Relaxed structures: Fm-3m BaF2(111) on Pnma GeS(100)

2 cells of BaF2(111) on 2 of GeS(100), with [10-1] along [001]; the film is strained by +1.3% and −4.4% in the plane and +1.5% along its normal. The learned potential PET-MAD placed the film on the substrate, for up to three pairs of terminations. DFT then relaxed up to 6 Å on each side of the interface, with the rest of the substrate held and the rest of the film rigid, and the same atoms of each slab alone.

The interface (12 Ba, 24 F, 20 Ge and 20 S atoms), relaxed in r2SCAN+rVV10:
76
Lattice="0 4.4093 0 -7.2042 0 0 0 0 60.48" pbc="T T F"
Ge -4.503 2.646 7.071
Ge -0.901 2.646 7.071
S -6.301 4.247 7.381
S -2.699 4.247 7.381
S -4.499 2.056 9.412
S -0.897 2.056 9.412
Ge -6.3 0.457 9.714
Ge -2.698 0.457 9.714
Ge -4.503 3.83 12.435
Ge -0.9 3.83 12.435
S -6.304 2.235 12.731
S -2.702 2.235 12.731
S -4.503 0.03 14.8
S -0.9 0.03 14.8
Ge -6.304 1.626 15.096
Ge -2.702 1.626 15.096
Ge -4.503 2.784 17.695
Ge -0.9 2.784 17.695
S -6.304 4.379 17.99
S -2.702 4.379 17.99
S -4.503 2.174 20.06
S -0.9 2.174 20.06
Ge -6.304 0.579 20.355
Ge -2.702 0.579 20.355
Ge -4.503 3.83 22.954
Ge -0.9 3.83 22.954
S -6.304 2.235 23.25
S -2.702 2.235 23.25
S -4.503 0.03 25.319
S -0.9 0.03 25.319
Ge -6.304 1.626 25.615
Ge -2.702 1.626 25.615
Ge -4.492 2.716 28.325
Ge -0.879 2.719 28.324
S -6.289 4.325 28.493
S -2.683 4.324 28.624
S -4.505 2.11 30.686
S -0.854 2.112 30.695
Ge -6.282 0.444 30.885
Ge -2.674 0.549 30.941
F -6.434 0.646 33.561
F -2.847 2.75 33.669
Ba -0.412 2.816 34.426
Ba -3.997 0.566 34.474
F -1.544 0.599 35.393
F -5.189 2.784 35.406
F -4.029 0.578 37.113
F -0.433 2.793 37.099
Ba -1.584 0.585 38.058
Ba -5.194 2.784 38.061
F -6.346 0.581 38.994
F -2.744 2.786 38.994
F -1.615 0.583 40.751
F -5.217 2.788 40.751
Ba -6.382 0.583 41.677
Ba -2.78 2.787 41.677
F -3.945 0.581 42.602
F -0.343 2.786 42.602
F -6.418 0.583 44.36
F -2.816 2.788 44.36
Ba -3.981 0.583 45.285
Ba -0.379 2.787 45.285
F -1.544 0.581 46.211
F -5.146 2.786 46.211
F -4.016 0.583 47.968
F -0.414 2.788 47.968
Ba -1.572 0.582 48.906
Ba -5.175 2.787 48.906
F -6.331 0.583 49.852
F -2.728 2.787 49.852
F -1.597 0.579 51.564
F -5.199 2.784 51.564
Ba -6.365 0.578 52.512
Ba -2.763 2.782 52.512
F -3.93 0.58 53.387
F -0.328 2.784 53.387

The strained slab of Fm-3m BaF2(111) alone (12 Ba and 24 F atoms), relaxed in r2SCAN+rVV10:
36
Lattice="0 4.4093 0 -7.2042 0 0 0 0 33.6" pbc="T T F"
F -6.418 0.573 6.896
F -2.819 2.777 6.897
Ba -3.988 0.568 7.771
Ba -0.387 2.773 7.77
F -1.552 0.571 8.719
F -5.15 2.772 8.719
F -4.015 0.571 10.43
F -0.417 2.777 10.429
Ba -1.577 0.572 11.375
Ba -5.178 2.776 11.376
F -6.332 0.572 12.312
F -2.73 2.776 12.312
F -1.6 0.573 14.069
F -5.202 2.778 14.069
Ba -6.367 0.573 14.995
Ba -2.765 2.778 14.995
F -3.93 0.572 15.92
F -0.328 2.776 15.92
F -6.403 0.573 17.677
F -2.801 2.778 17.677
Ba -3.966 0.573 18.603
Ba -0.364 2.778 18.603
F -1.529 0.572 19.528
F -5.131 2.776 19.528
F -4.002 0.573 21.285
F -0.4 2.778 21.285
Ba -1.558 0.573 22.223
Ba -5.16 2.777 22.223
F -6.316 0.573 23.17
F -2.714 2.777 23.17
F -1.582 0.57 24.881
F -5.184 2.774 24.881
Ba -6.35 0.568 25.83
Ba -2.748 2.772 25.83
F -3.915 0.57 26.704
F -0.313 2.775 26.704
